Relaxed structures: P6/mmm CoSn(10-10) on F-43m AlP(110)

4 cells of CoSn(10-10) on 4 of AlP(110), with [1-213] along [1-1-2]; the film is strained by +1.7% and −4.9% in the plane and +1.6% along its normal. The learned potential PET-MAD placed the film on the substrate, for up to three pairs of terminations. DFT then relaxed up to 6 Å on each side of the interface, with the rest of the substrate held and the rest of the film rigid, and the same atoms of each slab alone.

The interface (40 Al, 36 Co, 40 P and 36 Sn atoms), relaxed in r2SCAN+rVV10:
152
Lattice="3.8633 5.4636 0 -11.59 5.4636 0 0 0 44.8" pbc="T T F"
P -0.005 1.223 6.541
P -7.732 6.686 6.541
P -3.868 6.686 6.541
P -0.005 6.686 6.541
Al -1.936 2.326 7.149
Al -9.663 7.79 7.149
Al -5.799 7.79 7.149
Al -1.936 7.79 7.149
Al -0.001 0.003 8.563
Al -7.728 5.466 8.563
Al -3.864 5.466 8.563
Al -0.001 5.466 8.563
P -5.797 4.099 8.658
P -1.934 4.099 8.658
P 1.93 4.099 8.658
P -5.797 9.562 8.658
P 0 1.342 10.556
Al -1.93 2.717 10.595
P -7.727 6.805 10.556
P -3.863 6.805 10.556
P 0 6.805 10.556
Al -9.657 8.181 10.595
Al -5.794 8.181 10.595
Al -1.93 8.181 10.595
Al 0 0 12.503
P -5.795 4.098 12.503
P -1.932 4.098 12.503
P 1.932 4.098 12.503
Al -7.727 5.464 12.503
Al -3.863 5.464 12.503
Al 0 5.464 12.503
P -5.795 9.561 12.503
P 0 1.366 14.435
Al -5.795 2.732 14.435
Al -1.932 2.732 14.435
Al 1.932 2.732 14.435
P -7.727 6.83 14.435
P -3.863 6.83 14.435
P 0 6.829 14.435
Al -5.795 8.195 14.435
Al 0 0 16.366
P -5.795 4.098 16.366
P -1.932 4.098 16.366
P 1.932 4.098 16.366
Al -7.727 5.464 16.366
Al -3.863 5.464 16.366
Al 0 5.464 16.366
P -5.795 9.561 16.366
P 0 1.366 18.298
Al -5.795 2.732 18.298
Al -1.932 2.732 18.298
Al 1.932 2.732 18.298
P -7.727 6.83 18.298
P -3.863 6.83 18.298
P 0 6.829 18.298
Al -5.795 8.195 18.298
P -5.792 4.061 20.249
P 1.913 4.128 20.236
Al -3.859 5.431 20.229
Al -11.582 5.46 20.208
Al -7.714 5.454 20.232
Al -0.032 5.474 20.221
P -5.785 9.563 20.216
P -1.931 4.064 20.254
P 0.012 1.366 22.123
P -7.735 6.874 22.116
Al -5.773 8.178 22.123
Al -1.967 2.688 22.207
Al 1.944 2.761 22.162
P -3.882 6.765 22.192
P -0.017 6.791 22.191
Al -1.993 8.165 22.203
Al 0.283 5.087 23.822
Al -7.735 10.753 23.891
P -6.149 4.289 23.954
P -5.65 9.588 24.018
P -1.815 3.983 24.145
Al -3.942 5.365 24.092
Al -7.97 5.919 24.281
P 2.21 3.711 24.384
Co 1.998 5.617 25.667
Co -3.932 9.059 25.656
Co -8.771 7.574 25.861
Co -2.781 4.669 25.99
Sn -6.334 8.075 26.019
Sn 0.455 1.328 26.101
Sn -5.077 3.451 26.12
Sn -0.561 5.956 26.221
Sn -3.51 6.785 27.051
Sn -2.304 2.631 27.282
Sn -8.193 5.458 27.262
Sn 2.403 4.02 27.492
Co -6.56 3.671 28.176
Co -5.035 8.496 28.16
Co -0.746 0.949 28.27
Co -4.023 4.392 28.29
Co -1.756 5.098 28.323
Co 0.781 5.793 28.33
Co -9.882 7.103 28.28
Co -7.505 7.806 28.289
Sn -5.771 6.074 28.949
Sn -0.022 3.377 29.02
Sn -1.003 7.467 29.034
Sn -6.71 10.189 28.998
Co 0.494 1.312 30.508
Co -5.325 4.051 30.503
Co -0.488 5.414 30.533
Co -6.243 8.123 30.491
Sn -3.855 8.815 30.506
Sn -2.908 4.739 30.573
Sn 1.938 6.104 30.579
Sn -8.672 7.445 30.552
Sn 0.008 3.361 32.022
Sn -5.787 6.093 32.022
Sn -0.958 7.458 32.022
Sn -6.753 10.19 32.022
Co -0.719 0.971 32.818
Co -6.514 3.702 32.818
Co -4.099 4.386 32.819
Co -1.685 5.068 32.818
Co 0.731 5.752 32.819
Co -9.894 7.118 32.819
Co -7.48 7.8 32.818
Co -5.064 8.484 32.819
Sn -2.406 2.679 33.646
Sn 2.423 4.045 33.646
Sn -8.202 5.411 33.646
Sn -3.372 6.777 33.646
Sn 0.488 1.303 35.056
Sn -5.306 4.035 35.056
Co -2.895 4.727 35.136
Sn -0.477 5.401 35.056
Co 1.934 6.093 35.136
Co -8.69 7.459 35.136
Sn -6.272 8.133 35.056
Co -3.861 8.825 35.136
Sn -2.41 2.678 36.724
Sn 2.419 4.044 36.724
Sn -8.205 5.41 36.724
Sn -3.376 6.775 36.724
Co -0.652 0.968 37.294
Co -6.447 3.7 37.294
Co -4.17 4.387 37.294
Co -1.617 5.066 37.294
Co 0.659 5.753 37.294
Co -9.966 7.118 37.294
Co -7.412 7.798 37.294
Co -5.136 8.484 37.294
Sn 0.005 3.362 38.302
Sn -5.79 6.094 38.302
Sn -0.961 7.46 38.302
Sn -6.756 10.192 38.302

The strained slab of P6/mmm CoSn(10-10) alone (36 Co and 36 Sn atoms), relaxed in r2SCAN+rVV10:
72
Lattice="3.8633 5.4636 0 -11.59 5.4636 0 0 0 25.6" pbc="T T F"
Sn 0.485 1.281 6.664
Sn -5.31 4.013 6.664
Co -2.896 4.698 6.67
Sn -0.481 5.379 6.664
Co 1.933 6.064 6.67
Co -8.691 7.429 6.67
Sn -6.276 8.11 6.664
Co -3.862 8.795 6.67
Sn -2.413 2.649 7.916
Sn 2.416 4.015 7.916
Sn -8.208 5.381 7.916
Sn -3.379 6.747 7.916
Co -0.755 0.942 8.922
Co -6.55 3.674 8.922
Co -4.07 4.356 8.923
Co -1.721 5.04 8.922
Co 0.759 5.722 8.923
Co -9.865 7.088 8.923
Co -7.516 7.772 8.922
Co -5.036 8.454 8.923
Sn 0.002 3.332 9.646
Sn -5.793 6.064 9.646
Sn -0.964 7.43 9.646
Sn -6.759 10.162 9.646
Co 0.485 1.284 11.188
Co -5.31 4.016 11.188
Sn -2.896 4.699 11.202
Co -0.481 5.381 11.188
Sn 1.933 6.065 11.202
Sn -8.691 7.431 11.202
Co -6.276 8.113 11.188
Sn -3.862 8.797 11.202
Sn 0.004 3.334 12.684
Sn -5.791 6.066 12.684
Sn -0.962 7.432 12.684
Sn -6.757 10.164 12.684
Co -0.723 0.944 13.479
Co -6.518 3.676 13.479
Co -4.102 4.359 13.48
Co -1.689 5.042 13.479
Co 0.727 5.725 13.48
Co -9.897 7.091 13.48
Co -7.483 7.773 13.479
Co -5.068 8.457 13.48
Sn -2.41 2.652 14.308
Sn 2.419 4.018 14.308
Sn -8.205 5.384 14.308
Sn -3.376 6.75 14.308
Sn 0.485 1.277 15.717
Sn -5.31 4.008 15.717
Sn -0.481 5.374 15.717
Sn -6.276 8.106 15.717
Co -2.899 4.7 15.797
Co 1.93 6.066 15.797
Co -8.694 7.432 15.797
Co -3.865 8.798 15.797
Sn -2.414 2.651 17.385
Sn 2.415 4.017 17.385
Sn -8.209 5.383 17.385
Sn -3.38 6.749 17.385
Co -0.655 0.942 17.955
Co -6.45 3.673 17.955
Co -4.174 4.36 17.955
Co -1.621 5.039 17.955
Co 0.655 5.726 17.955
Co -9.969 7.092 17.955
Co -7.416 7.771 17.955
Co -5.14 8.457 17.955
Sn 0.001 3.335 18.964
Sn -5.794 6.067 18.964
Sn -0.965 7.433 18.964
Sn -6.76 10.165 18.964

The interface (40 Al, 36 Co, 40 P and 36 Sn atoms), relaxed in r2SCAN+rVV10:
152
Lattice="3.8633 5.4636 0 -11.59 5.4636 0 0 0 44.8" pbc="T T F"
P -0.005 1.223 6.691
P -7.732 6.686 6.691
P -3.868 6.686 6.691
P -0.005 6.686 6.691
Al -1.936 2.326 7.299
Al -9.663 7.79 7.299
Al -5.799 7.79 7.299
Al -1.936 7.79 7.299
Al -0.001 0.003 8.713
Al -7.728 5.466 8.713
Al -3.864 5.466 8.713
Al -0.001 5.466 8.713
P -5.797 4.099 8.808
P -1.934 4.099 8.808
P 1.93 4.099 8.808
P -5.797 9.562 8.808
P 0 1.342 10.706
Al -1.93 2.717 10.745
P -7.727 6.805 10.706
P -3.863 6.805 10.706
P 0 6.805 10.706
Al -9.657 8.181 10.745
Al -5.794 8.181 10.745
Al -1.93 8.181 10.745
Al 0 0 12.653
P -5.795 4.098 12.653
P -1.932 4.098 12.653
P 1.932 4.098 12.653
Al -7.727 5.464 12.653
Al -3.863 5.464 12.653
Al 0 5.464 12.653
P -5.795 9.561 12.653
P 0 1.366 14.585
Al -5.795 2.732 14.585
Al -1.932 2.732 14.585
Al 1.932 2.732 14.585
P -7.727 6.83 14.585
P -3.863 6.83 14.585
P 0 6.829 14.585
Al -5.795 8.195 14.585
Al 0 0 16.516
P -5.795 4.098 16.516
P -1.932 4.098 16.516
P 1.932 4.098 16.516
Al -7.727 5.464 16.516
Al -3.863 5.464 16.516
Al 0 5.464 16.516
P -5.795 9.561 16.516
P 0 1.366 18.448
Al -5.795 2.732 18.448
Al -1.932 2.732 18.448
Al 1.932 2.732 18.448
P -7.727 6.83 18.448
P -3.863 6.83 18.448
P 0 6.829 18.448
Al -5.795 8.195 18.448
P 1.951 4.159 20.289
Al -7.723 5.429 20.334
P -5.807 4.062 20.445
P -1.938 4.111 20.356
Al -11.547 5.479 20.416
Al -3.89 5.457 20.388
Al -0.01 5.481 20.403
P -5.789 9.525 20.421
Al -1.88 2.641 22.194
P -7.747 6.807 22.24
Al -9.627 8.232 22.168
P -0.024 6.865 22.348
P 0.101 1.393 22.363
P -3.901 6.814 22.362
Al -5.84 8.169 22.387
Al -1.943 8.19 22.452
P 2.069 4.492 23.694
Al -7.741 5.036 23.737
P -1.767 4.145 23.974
Al -3.829 5.141 24.037
Al 0.071 5.583 24.379
P -5.965 9.402 24.415
P -5.826 3.93 24.538
Al 0.1 0.366 24.568
Sn -2.725 2.665 25.814
Sn -3.708 7.056 25.881
Sn 2.017 3.947 26.064
Co -1.95 5.177 26.148
Sn -8.555 5.584 26.232
Co -4.454 4.476 26.412
Co -6.807 3.839 26.63
Co -5.509 8.611 26.569
Co -1.13 0.945 26.745
Co 0.448 5.876 26.723
Co -10.281 7.145 26.883
Co -7.89 7.844 26.978
Sn -0.464 3.432 27.427
Sn -1.291 7.539 27.413
Sn -6.007 6.221 27.478
Sn -7.166 10.23 27.559
Co -5.639 4.11 28.934
Sn -3.286 4.83 28.935
Co -0.927 5.471 28.896
Co 0.062 1.39 28.993
Co -6.57 8.216 29.018
Sn -4.199 8.912 28.979
Sn 1.527 6.158 29.076
Sn -9.071 7.522 29.124
Sn -0.388 3.446 30.468
Sn -6.158 6.157 30.489
Sn -1.346 7.527 30.462
Sn -7.131 10.267 30.519
Co -1.101 1.045 31.293
Co -6.896 3.776 31.293
Co -4.481 4.46 31.293
Co -2.067 5.142 31.293
Co 0.348 5.826 31.293
Co -10.276 7.192 31.293
Co -7.862 7.874 31.293
Co -5.447 8.558 31.293
Sn -2.788 2.752 32.09
Sn 2.041 4.118 32.09
Sn -8.583 5.484 32.09
Sn -3.754 6.85 32.09
Sn 0.108 1.376 33.571
Sn -5.686 4.108 33.571
Co -3.275 4.8 33.579
Sn -0.857 5.474 33.571
Co 1.554 6.166 33.579
Co -9.07 7.532 33.579
Sn -6.652 8.206 33.571
Co -4.241 8.898 33.579
Sn -2.791 2.751 35.109
Sn 2.038 4.117 35.109
Sn -8.586 5.483 35.109
Sn -3.757 6.849 35.109
Co -1.078 1.04 35.845
Co -6.873 3.771 35.845
Co -4.506 4.463 35.848
Co -2.044 5.137 35.845
Co 0.323 5.829 35.848
Co -10.301 7.195 35.848
Co -7.839 7.869 35.845
Co -5.472 8.561 35.848
Sn -0.377 3.433 36.821
Sn -6.172 6.165 36.821
Sn -1.343 7.531 36.821
Sn -7.138 10.263 36.821
Co 0.107 1.384 38.087
Co -5.688 4.116 38.087
Sn -3.271 4.791 38.136
Co -0.859 5.482 38.087
Sn 1.559 6.157 38.136
Sn -9.066 7.523 38.136
Co -6.654 8.214 38.087
Sn -4.236 8.889 38.136

The strained slab of P6/mmm CoSn(10-10) alone (36 Co and 36 Sn atoms), relaxed in r2SCAN+rVV10:
72
Lattice="3.8633 5.4636 0 -11.59 5.4636 0 0 0 25.6" pbc="T T F"
Sn -2.772 2.747 6.662
Sn 2.058 4.112 6.662
Sn -8.567 5.478 6.662
Sn -3.737 6.844 6.662
Co -1.173 1.033 7.66
Co -6.968 3.764 7.66
Co -4.37 4.461 7.66
Co -2.139 5.13 7.66
Co 0.459 5.827 7.66
Co -10.165 7.192 7.66
Co -7.934 7.862 7.66
Co -5.336 8.558 7.66
Sn -0.357 3.429 8.194
Sn -6.152 6.161 8.194
Sn -1.323 7.527 8.194
Sn -7.118 10.259 8.194
Co 0.127 1.38 9.767
Co -5.668 4.112 9.767
Co -0.839 5.478 9.767
Co -6.634 8.21 9.767
Sn -3.254 4.796 9.914
Sn 1.575 6.162 9.914
Sn -9.049 7.528 9.914
Sn -4.22 8.893 9.914
Sn -0.355 3.43 11.282
Sn -6.15 6.162 11.282
Sn -1.321 7.528 11.282
Sn -7.116 10.259 11.282
Co -1.081 1.039 12.122
Co -6.876 3.771 12.122
Co -4.461 4.455 12.122
Co -2.047 5.137 12.122
Co 0.368 5.821 12.122
Co -10.256 7.187 12.122
Co -7.842 7.869 12.122
Co -5.427 8.553 12.122
Sn -2.768 2.747 12.919
Sn 2.061 4.113 12.919
Sn -8.563 5.478 12.919
Sn -3.734 6.844 12.919
Sn 0.128 1.371 14.4
Sn -5.667 4.103 14.4
Co -3.255 4.795 14.408
Sn -0.837 5.469 14.4
Co 1.574 6.161 14.408
Co -9.05 7.527 14.408
Sn -6.633 8.201 14.4
Co -4.221 8.893 14.408
Sn -2.772 2.746 15.938
Sn 2.058 4.112 15.938
Sn -8.567 5.478 15.938
Sn -3.737 6.844 15.938
Co -1.058 1.034 16.674
Co -6.853 3.766 16.674
Co -4.486 4.458 16.677
Co -2.024 5.132 16.674
Co 0.343 5.824 16.677
Co -10.281 7.19 16.677
Co -7.819 7.864 16.674
Co -5.452 8.556 16.677
Sn -0.357 3.428 17.65
Sn -6.152 6.16 17.65
Sn -1.323 7.526 17.65
Sn -7.118 10.258 17.65
Co 0.127 1.379 18.916
Co -5.668 4.111 18.916
Co -0.839 5.477 18.916
Co -6.634 8.208 18.916
Sn -3.251 4.786 18.965
Sn 1.578 6.152 18.965
Sn -9.046 7.518 18.965
Sn -4.216 8.884 18.965
